Relaxed surfaces of Mg2Cu3Ga (R-3m)

Miller indices refer to the conventional cell with roughly a = 5.0 Å, c = 12.3 Å. A slab's termination, or an adsorbate's site, needn't be the most stable one. Unless it was free, the lattice is the bulk crystal's, which may come from another functional.

A (10-11) slab (12 Cu, 4 Ga and 8 Mg atoms), relaxed in r2SCAN with the first 8 atoms held:
24
Lattice="4.9246 0 0 -2.3496 4.328 0 0 0 29.1671" pbc="T T F"
Cu 3.75 0.699 11.767
Mg -1.088 3.578 12.278
Cu 0.113 1.398 13.815
Ga 2.575 1.398 13.815
Cu 1.4 3.562 13.815
Mg -1.036 3.546 15.352
Cu 1.4 2.097 15.863
Mg 3.836 0.648 16.374
Mg 3.662 0.751 7.222
Cu -1.148 3.613 7.705
Mg 1.243 2.191 8.155
Cu -1.168 2.161 9.743
Ga -2.341 4.323 9.737
Cu 0.118 4.323 9.743
Mg 1.315 2.147 11.262
Cu 1.399 0.638 17.903
Ga 0.222 2.798 17.897
Cu 2.682 2.794 17.903
Mg 3.877 0.623 19.422
Cu -1.009 3.531 19.935
Mg 1.466 2.057 20.584
Cu -0.989 2.026 21.86
Cu 0.322 4.23 21.86
Ga -2.174 4.223 22.091

A (10-11) slab (24 Cu, 8 Ga and 16 Mg atoms), relaxed in r2SCAN with the first 22 atoms held:
48
Lattice="4.9246 0 0 -0.2254 8.6559 0 0 0 30.7039" pbc="T T F"
Cu 1.175 0.699 11.767
Cu 3.524 5.027 11.767
Mg 1.088 3.578 12.278
Mg 3.438 7.906 12.278
Ga 2.35 1.398 13.815
Cu 4.812 1.398 13.815
Cu 3.524 3.562 13.815
Cu 2.237 5.726 13.815
Ga 4.699 5.726 13.815
Cu 0.949 7.89 13.815
Mg 1.036 3.546 15.352
Mg 3.385 7.874 15.352
Cu 3.524 2.097 15.863
Cu 0.949 6.425 15.863
Mg 1.088 0.648 16.374
Mg 3.438 4.976 16.374
Cu 3.524 0.632 17.911
Cu 2.237 2.796 17.911
Ga 4.699 2.796 17.911
Cu 0.949 4.96 17.911
Ga 2.124 7.124 17.911
Cu 4.587 7.124 17.911
Mg 3.596 5.043 7.194
Cu 1.084 3.806 7.728
Cu 3.524 7.725 7.76
Mg 1.109 6.582 8.111
Mg 3.636 2.137 8.182
Ga 0.043 0.035 9.641
Cu 2.49 0.038 9.701
Cu 1.189 2.18 9.72
Ga 2.345 4.331 9.736
Cu 4.802 4.311 9.791
Cu 3.531 6.491 9.798
Mg 1.032 6.502 11.245
Mg 3.616 2.133 11.263
Mg 1.044 0.633 19.437
Mg 3.382 4.932 19.446
Cu 0.989 3.527 19.942
Cu 3.342 7.84 19.962
Mg 0.867 6.383 20.385
Mg 3.446 2.049 20.611
Cu 0.972 2.018 21.869
Cu 4.623 4.264 21.914
Cu 1.971 8.497 21.914
Cu 3.31 6.365 21.993
Ga 2.179 4.192 22.101
Ga 4.464 8.573 22.135
Mg 0.845 6.375 23.272

A (0001) slab (12 Cu, 4 Ga and 8 Mg atoms), relaxed in r2SCAN with the first 8 atoms held:
24
Lattice="5.0361 0 0 -2.518 4.3613 0 0 0 28.7305" pbc="T T F"
Mg 0 2.908 12.623
Ga 0 0 13.122
Mg 2.518 1.454 13.621
Cu 0 1.454 15.109
Cu -1.259 3.634 15.109
Cu 1.259 3.634 15.109
Mg 2.518 1.454 16.598
Ga 0 2.908 17.097
Cu -1.221 2.203 7.282
Cu 1.221 2.203 7.282
Cu 0 4.317 7.282
Mg 0 0 8.476
Ga 2.518 1.454 9.171
Mg 0 2.908 9.69
Cu 1.253 0.724 11.125
Cu 3.783 0.724 11.125
Cu 2.518 2.914 11.125
Mg 0 0 17.56
Cu 2.518 0.012 19.079
Cu 1.27 2.175 19.079
Cu 3.767 2.175 19.079
Mg 0 0 20.5
Ga 2.518 1.454 21.192
Mg 0 2.908 21.45

A (02-21) slab (30 Cu, 10 Ga and 20 Mg atoms), relaxed in r2SCAN:
60
Lattice="8.4644 0 0 2.9963 9.6161 0 0 0 25.0455" pbc="T T F"
Ga 8.462 0.014 7.329
Mg 5.625 3.515 8.028
Mg 7.133 8.341 8.015
Cu 2.069 0.648 8.337
Cu 6.409 0.647 8.278
Cu 7.97 5.428 8.348
Cu 4.337 7.915 8.342
Mg 8.531 2.648 8.441
Cu 2.834 3.153 8.403
Cu 3.551 5.422 8.406
Mg 10.02 7.402 8.45
Ga 4.235 1.314 9.187
Ga 5.754 6.127 9.164
Mg 9.93 4.82 10.089
Mg 8.409 0.021 10.196
Cu 2.109 1.954 10.402
Cu 6.315 1.979 10.388
Cu 7.061 4.378 10.373
Cu 3.625 6.812 10.413
Cu 7.837 6.811 10.373
Cu 8.584 9.2 10.388
Mg 4.257 3.954 10.674
Mg 5.746 8.759 10.663
Ga 8.448 2.64 11.457
Ga 9.953 7.446 11.473
Mg 4.209 1.326 12.212
Mg 5.706 6.136 12.232
Cu 1.367 0.893 12.523
Cu 2.115 3.294 12.503
Cu 6.356 3.3 12.529
Cu 2.865 5.701 12.523
Cu 3.616 8.107 12.542
Cu 7.839 8.101 12.516
Mg 6.989 0.46 12.834
Mg 8.489 5.266 12.814
Ga 4.242 3.956 13.573
Ga 5.747 8.762 13.589
Mg 8.449 2.642 14.383
Mg 9.937 7.448 14.372
Cu 2.106 4.59 14.633
Cu 3.621 9.448 14.644
Cu 5.611 2.202 14.657
Cu 6.357 4.591 14.672
Cu 7.134 7.023 14.672
Cu 7.879 9.423 14.657
Mg 2.79 1.765 14.849
Mg 4.265 6.581 14.957
Ga 6.963 0.471 15.858
Ga 8.441 5.275 15.881
Mg 4.174 3.999 16.595
Cu 2.179 5.98 16.64
Cu 2.897 8.249 16.642
Mg 5.663 8.753 16.605
Cu 0.665 1.138 16.709
Cu 1.394 3.487 16.703
Cu 6.225 5.974 16.698
Cu 4.789 1.139 16.768
Mg 7.062 3.061 17.031
Mg 8.57 7.887 17.018
Ga 2.737 1.772 17.716

A (01-12) slab (24 Cu, 8 Ga and 16 Mg atoms), relaxed in r2SCAN with the first 22 atoms held:
48
Lattice="7.0437 0 0 0.1576 7.0419 0 0 0 28.4002" pbc="T T F"
Ga 6.886 0.161 11.559
Cu 5.165 1.922 11.559
Ga 3.443 3.682 11.559
Cu 1.722 5.443 11.559
Mg 0.761 2.823 12.437
Mg 4.362 6.344 12.437
Cu 1.564 0.201 13.319
Cu 3.364 1.962 13.319
Cu 5.165 3.722 13.319
Cu 6.965 5.483 13.319
Mg 5.968 1.1 14.2
Mg 2.524 4.621 14.2
Ga 3.286 0.242 15.079
Cu 1.564 2.002 15.079
Ga 6.886 3.763 15.079
Cu 5.165 5.523 15.079
Mg 4.204 2.904 15.957
Mg 0.761 6.425 15.957
Cu 5.007 0.282 16.839
Cu 6.807 2.042 16.839
Cu 1.564 3.803 16.839
Cu 3.364 5.563 16.839
Mg 2.665 4.477 7.398
Ga 3.348 0.083 8.006
Ga 7.043 3.697 8.006
Cu 1.841 1.932 8.16
Cu 5.229 5.244 8.16
Mg 4.511 2.59 8.803
Mg 0.72 6.467 8.769
Cu 5.129 0.116 9.796
Cu 6.971 1.917 9.796
Cu 1.688 3.682 9.855
Cu 3.482 5.437 9.855
Mg 2.524 1.02 10.673
Mg 6.125 4.542 10.673
Mg 2.378 1.181 17.729
Mg 5.968 4.691 17.729
Ga 6.723 0.328 18.533
Cu 5.002 2.088 18.52
Cu 1.555 5.613 18.594
Ga 3.267 3.862 18.671
Mg 0.724 3.14 19.691
Mg 4.046 6.389 19.691
Cu 1.365 0.504 20.229
Cu 3.273 1.951 20.23
Cu 5.178 3.813 20.23
Cu 6.667 5.689 20.229
Mg 5.822 1.249 21.057

A (11-23) slab (30 Cu, 10 Ga and 20 Mg atoms), relaxed in r2SCAN:
60
Lattice="8.6588 0 0 2.6727 9.4797 0 0 0 24.9555" pbc="T T F"
Cu 3.427 5.35 7.483
Mg 7.775 4.035 7.993
Mg 9.095 8.751 7.99
Ga 5.662 5.98 8.108
Ga 4.278 1.206 8.184
Cu 8.604 1.141 8.315
Cu 4.953 3.622 8.307
Cu 9.933 5.903 8.265
Cu 6.308 8.398 8.349
Mg 2.08 3.173 8.392
Mg 3.406 7.912 8.377
Cu 6.408 1.857 9.274
Cu 7.734 6.57 9.26
Mg 2.087 0.534 10.062
Mg 3.414 5.287 10.122
Cu 4.189 2.458 10.348
Ga 8.554 2.484 10.338
Cu 5.515 7.192 10.337
Cu 7.854 0.093 10.378
Cu 9.188 4.853 10.394
Ga 9.862 7.21 10.351
Mg 6.309 4.423 10.626
Mg 7.65 9.158 10.649
Cu 2.008 3.086 11.418
Cu 3.33 7.823 11.424
Mg 6.348 1.792 12.214
Mg 7.684 6.529 12.203
Cu 3.469 1.346 12.478
Ga 4.147 3.72 12.481
Cu 8.47 3.711 12.476
Cu 4.805 6.086 12.478
Ga 5.463 8.452 12.474
Cu 9.8 8.461 12.48
Mg 0.59 0.9 12.742
Mg 1.926 5.643 12.753
Cu 6.281 4.349 13.532
Cu 7.603 9.086 13.538
Mg 1.961 3.014 14.306
Mg 3.302 7.749 14.33
Cu 2.749 0.234 14.607
Ga 7.043 0.208 14.618
Cu 7.743 2.599 14.578
Cu 4.096 4.98 14.619
Ga 8.407 4.962 14.604
Cu 9.081 7.319 14.561
Mg 6.197 6.885 14.834
Mg 4.851 2.158 14.894
Cu 0.53 0.835 15.681
Cu 1.877 5.601 15.695
Cu 6.993 1.551 16.641
Cu 3.303 3.774 16.607
Mg 6.205 4.26 16.579
Cu 4.658 8.55 16.648
Mg 7.531 8.999 16.564
Cu 8.337 6.269 16.691
Ga 2.66 1.487 16.771
Ga 3.949 6.192 16.848
Mg 9.174 3.421 16.966
Mg 10.494 8.137 16.962
Cu 6.184 6.821 17.473

A (01-15) slab (30 Cu, 10 Ga and 20 Mg atoms), relaxed in r2SCAN:
60
Lattice="8.6588 0 0 -2.929 9.6368 0 0 0 24.7821" pbc="T T F"
Cu 1.972 3.226 7.492
Mg 6.398 1.919 7.99
Mg 4.905 6.78 8.003
Ga 4.161 3.898 8.072
Ga 2.616 8.687 8.154
Cu 0.486 1.503 8.297
Cu -0.223 3.827 8.291
Cu -1.026 6.344 8.342
Mg 3.374 1.021 8.415
Mg 1.912 5.84 8.422
Cu -1.72 8.626 8.351
Cu 6.233 4.499 9.208
Cu 4.755 9.366 9.239
Mg 0.467 8.04 10.029
Mg 1.956 3.224 10.113
Ga 1.209 0.378 10.32
Cu 5.504 0.362 10.292
Cu 4.778 2.773 10.28
Ga -0.255 5.177 10.302
Cu 4.061 5.172 10.281
Cu 3.323 7.583 10.289
Mg 7.679 2.331 10.591
Mg 6.212 7.153 10.601
Cu 3.339 1.016 11.34
Cu 1.876 5.828 11.34
Mg 6.175 4.511 12.098
Mg 4.728 9.33 12.137
Cu 1.15 1.669 12.402
Ga 5.474 1.676 12.387
Cu 0.412 4.073 12.391
Cu -0.327 6.477 12.38
Ga 4.008 6.47 12.395
Cu -1.053 8.891 12.391
Mg 1.826 8.452 12.645
Mg 3.308 3.635 12.684
Cu 7.607 2.318 13.442
Cu 6.144 7.129 13.442
Mg 3.27 0.992 14.181
Mg 1.803 5.815 14.191
Cu 6.16 0.563 14.493
Ga 1.079 2.968 14.48
Cu 5.421 2.973 14.501
Cu 4.704 5.372 14.502
Ga -0.385 7.768 14.462
Cu 3.978 7.784 14.49
Mg -1.132 4.922 14.669
Mg 0.356 0.106 14.753
Cu 1.799 8.416 15.543
Cu 3.249 3.647 15.574
Cu 1.849 1.802 16.44
Mg 7.57 2.306 16.36
Mg 6.109 7.125 16.368
Cu -0.385 9.157 16.431
Cu 1.047 4.319 16.492
Cu 0.337 6.642 16.485
Ga 3.937 9.096 16.628
Ga 5.322 4.248 16.71
Mg 4.578 1.365 16.779
Mg 3.085 6.226 16.793
Cu -1.148 4.919 17.29

A (10-14) slab (15 Cu, 5 Ga and 10 Mg atoms), relaxed in r2SCAN with the first 12 atoms held:
30
Lattice="5.0361 0 0 0 7.0437 0 0 0 25.3966" pbc="T T F"
Ga 0 0 10.853
Cu 2.518 3.522 10.853
Mg 2.518 0.919 12.086
Mg 0 2.682 12.082
Cu 1.259 5.322 12.084
Cu 3.777 5.322 12.084
Cu 0 0.079 13.315
Ga 2.518 3.601 13.315
Cu 1.259 1.879 14.545
Cu 3.777 1.879 14.545
Mg 0 4.519 14.547
Mg 2.518 6.283 14.543
Mg 2.518 0.629 7.311
Mg 0 2.624 7.316
Cu 1.238 5.232 7.459
Cu 3.798 5.232 7.459
Cu 0 0.061 8.311
Ga 2.518 3.368 8.265
Cu 1.265 1.74 9.676
Cu 3.771 1.74 9.676
Mg 0 4.362 9.717
Mg 2.518 6.109 9.719
Ga 0 0.147 15.737
Cu 2.518 3.663 15.746
Cu 1.261 5.452 16.984
Cu 3.775 5.452 16.984
Mg 2.518 1.002 17.136
Mg 0 2.905 17.117
Cu 0 0.264 18.08
Ga 2.518 3.721 18.204

A (10-17) slab (42 Cu, 14 Ga and 28 Mg atoms), relaxed in r2SCAN:
84
Lattice="10.0721 0 0 -2.518 10.9251 0 0 0 25.4269" pbc="T T F"
Cu 7.543 2.265 7.363
Mg 2.507 6.824 7.525
Mg 7.558 6.801 7.506
Ga 2.507 9.69 7.915
Ga 7.557 9.683 7.908
Cu 1.253 4.349 8.134
Cu 3.784 4.346 8.148
Cu 6.274 4.307 8.092
Cu 8.829 4.308 8.079
Mg -0.027 1.654 8.482
Mg 5.055 1.658 8.476
Cu -0.021 6.282 8.707
Cu 5.053 6.279 8.752
Mg 5.032 10.744 8.849
Mg 0.001 10.705 8.924
Ga 2.513 2.7 9.377
Cu -1.263 8.281 9.542
Cu 1.258 8.284 9.545
Cu 3.783 8.29 9.53
Cu 6.29 8.287 9.529
Ga 7.558 2.84 9.621
Mg 2.525 5.691 10.197
Mg 7.546 5.705 10.197
Cu 2.524 10.311 10.332
Cu 7.551 10.308 10.329
Mg 0.027 3.949 10.557
Mg 5.011 3.958 10.568
Cu 1.262 1.396 11.09
Cu 3.773 1.396 11.085
Cu 6.297 1.391 11.13
Cu 8.811 1.39 11.133
Ga 0.001 6.847 11.101
Ga 5.034 6.896 11.159
Mg 0.001 9.758 11.723
Mg 5.035 9.778 11.712
Cu 2.522 3.412 11.862
Cu 7.552 3.416 11.97
Mg 2.52 8.061 12.113
Mg 7.553 8.061 12.122
Ga 0 0 12.713
Ga 5.036 0 12.713
Cu -1.259 5.463 12.713
Cu 1.259 5.454 12.706
Cu 3.777 5.463 12.713
Cu 6.295 5.471 12.721
Mg 0.001 2.864 13.305
Mg 5.034 2.864 13.314
Cu 0.002 7.509 13.457
Cu 5.033 7.513 13.565
Mg 2.519 1.148 13.715
Mg 7.553 1.167 13.704
Ga 2.52 4.029 14.268
Ga 7.553 4.078 14.326
Cu -1.257 9.535 14.294
Cu 1.257 9.534 14.297
Cu 3.781 9.529 14.341
Cu 6.292 9.529 14.337
Mg 2.543 6.968 14.858
Mg 7.527 6.976 14.87
Cu 0.003 0.618 15.098
Cu 5.03 0.615 15.095
Mg 0.008 5.22 15.23
Mg 5.029 5.235 15.23
Ga -0.004 8.085 15.806
Cu 1.264 2.638 15.898
Cu 3.771 2.635 15.897
Cu 6.296 2.641 15.882
Cu 8.817 2.644 15.885
Ga 5.041 8.225 16.049
Mg 7.554 0.22 16.503
Mg 2.522 0.182 16.578
Cu 2.501 4.646 16.675
Cu 7.575 4.643 16.72
Mg 7.581 9.271 16.945
Mg 2.499 9.267 16.95
Cu -1.275 6.617 17.348
Cu 1.28 6.618 17.335
Cu 3.77 6.579 17.279
Cu 6.301 6.576 17.292
Ga -0.003 1.242 17.519
Ga 5.047 1.235 17.512
Mg -0.004 4.124 17.921
Mg 5.047 4.101 17.902
Cu 0.011 8.66 18.064

A (20-25) slab (42 Cu, 14 Ga and 28 Mg atoms), relaxed in r2SCAN:
84
Lattice="10.0721 0 0 -2.518 10.7717 0 0 0 25.5851" pbc="T T F"
Ga 0.006 0.002 7.3
Mg 7.557 6.296 7.543
Mg 2.517 6.266 7.576
Cu 2.537 3.392 8.081
Cu 7.543 3.395 8.074
Cu -1.242 8.826 8.124
Cu 6.283 8.827 8.123
Cu 1.28 8.808 8.225
Cu 3.753 8.808 8.228
Mg 2.567 0.576 8.498
Mg 7.508 0.577 8.489
Ga -0.012 6.815 8.629
Ga 5.046 6.82 8.616
Mg 0.003 2.427 8.84
Mg 5.035 2.419 8.901
Cu 2.519 10.428 9.515
Cu 1.243 4.914 9.561
Cu 3.791 4.917 9.558
Cu 6.289 4.911 9.551
Cu 8.821 4.906 9.56
Cu 7.561 10.289 9.688
Mg 2.515 7.481 10.264
Mg 7.558 7.493 10.251
Ga 2.511 2.941 10.399
Ga 7.558 2.923 10.391
Mg 0.001 9.214 10.618
Mg 5.035 9.224 10.611
Cu 0 6.406 11.146
Cu 5.036 6.42 11.114
Cu 1.258 0.989 11.226
Cu 3.766 0.989 11.21
Cu 6.302 0.988 11.209
Cu 8.819 0.989 11.224
Mg 5.037 3.55 11.753
Mg -0.002 3.553 11.766
Ga 2.516 9.818 12.001
Ga 7.555 9.824 12.101
Mg 2.506 5.27 12.164
Mg 7.566 5.273 12.164
Cu 2.518 2.458 12.793
Cu 7.554 2.458 12.793
Cu -1.257 7.835 12.795
Cu 1.259 7.843 12.793
Cu 6.295 7.843 12.793
Cu 3.775 7.852 12.79
Mg 0.012 10.417 13.421
Mg 5.024 10.414 13.421
Ga 5.035 5.863 13.484
Ga 0.002 5.869 13.584
Mg -0.001 1.365 13.832
Mg 5.038 1.362 13.819
Cu 1.27 3.926 14.376
Cu 3.778 3.926 14.359
Cu 6.289 3.926 14.361
Cu 8.806 3.927 14.376
Cu 2.518 9.281 14.439
Cu 7.554 9.267 14.471
Mg 2.517 6.473 14.967
Mg 7.556 6.463 14.974
Ga 2.525 1.974 15.186
Ga 7.55 1.992 15.194
Mg 0.003 8.206 15.322
Mg 5.032 8.193 15.335
Cu 5.029 5.398 15.897
Cu 3.793 0.001 16.024
Cu 6.287 0.009 16.025
Cu 8.819 0.004 16.034
Cu -1.273 10.769 16.027
Cu -0.001 5.259 16.07
Mg 0.001 2.496 16.684
Mg 5.033 2.488 16.745
Ga 2.53 8.872 16.956
Ga 7.544 8.867 16.969
Mg 2.469 4.339 17.087
Mg 7.6 4.338 17.097
Cu -1.235 6.878 17.358
Cu 1.239 6.879 17.36
Cu 2.499 1.523 17.504
Cu 7.565 1.521 17.511
Cu 3.76 6.86 17.461
Cu 6.308 6.86 17.462
Mg 0.001 9.42 18.009
Mg 5.033 9.391 18.043
Ga 5.03 4.913 18.285

A (12-32) slab (42 Cu, 14 Ga and 28 Mg atoms), relaxed in r2SCAN:
84
Lattice="8.6588 0 0 2.5445 12.6913 0 0 0 25.4418" pbc="T T F"
Ga 2.618 12.632 7.305
Cu 9.781 6.056 7.39
Mg 7.715 4.333 7.669
Mg 4.616 10.653 7.681
Cu 2.111 0.892 8.148
Cu 4.915 4.206 8.146
Cu 7.676 7.22 8.14
Cu 10.488 10.558 8.074
Mg 2.091 3.697 8.263
Mg 7.673 10.017 8.355
Ga 4.284 1.849 8.645
Ga 9.897 8.231 8.59
Cu 8.613 1.863 8.757
Cu 5.607 8.228 8.784
Mg 3.453 6.383 8.986
Mg 6.479 0.02 9.068
Cu 6.376 2.785 9.521
Cu 3.322 9.134 9.543
Cu 6.232 12.288 9.451
Cu 9.207 6.017 9.657
Mg 6.278 5.695 9.937
Mg 3.253 12.01 10.042
Cu 9.784 10.053 10.349
Cu 4.169 3.718 10.386
Ga 8.528 3.717 10.364
Ga 5.47 10.094 10.377
Mg 2.09 1.848 10.743
Mg 7.688 8.176 10.769
Cu 7.836 1.508 11.143
Cu 4.802 7.855 11.109
Cu 7.61 11.032 11.116
Cu 1.987 4.67 11.158
Mg 4.993 1.188 11.5
Mg 1.938 7.543 11.498
Ga 4.108 5.655 11.926
Cu 5.424 12.01 11.9
Ga 9.722 11.97 11.942
Cu 8.447 5.597 11.954
Mg 6.336 3.726 12.314
Mg 3.294 10.075 12.329
Cu 0.668 0.234 12.721
Cu 3.474 3.422 12.737
Cu 6.27 6.58 12.721
Cu 9.066 9.739 12.704
Mg 9.246 3.086 13.113
Mg 6.204 9.435 13.127
Ga 2.818 1.191 13.5
Cu 7.116 1.15 13.542
Ga 8.432 7.505 13.516
Cu 4.092 7.563 13.488
Mg 1.943 5.617 13.944
Mg 7.547 11.972 13.942
Cu 4.93 2.129 14.326
Cu 7.738 5.305 14.333
Cu 1.894 8.49 14.284
Cu 4.704 11.653 14.299
Mg 4.851 4.985 14.673
Mg 10.45 11.312 14.698
Cu 2.756 3.107 15.093
Ga 7.07 3.066 15.065
Ga 4.012 9.443 15.078
Cu 8.371 9.442 15.056
Mg 0.628 1.151 15.4
Mg 6.262 7.466 15.505
Cu 3.333 7.143 15.785
Cu 9.218 4.027 15.899
Cu 6.164 10.376 15.921
Cu 6.308 0.872 15.991
Mg 3.516 0.449 16.374
Mg 9.087 6.777 16.455
Cu 6.933 4.933 16.657
Cu 3.927 11.297 16.685
Ga 8.256 11.311 16.797
Ga 2.643 4.929 16.852
Mg 4.867 3.143 17.087
Mg 10.449 9.463 17.179
Cu 4.863 5.94 17.302
Cu 7.625 8.954 17.295
Cu 10.428 12.268 17.294
Cu 2.052 2.602 17.367
Mg 7.924 2.507 17.76
Mg 4.824 8.827 17.773
Ga 1.263 0.529 18.137
Cu 2.759 7.105 18.052
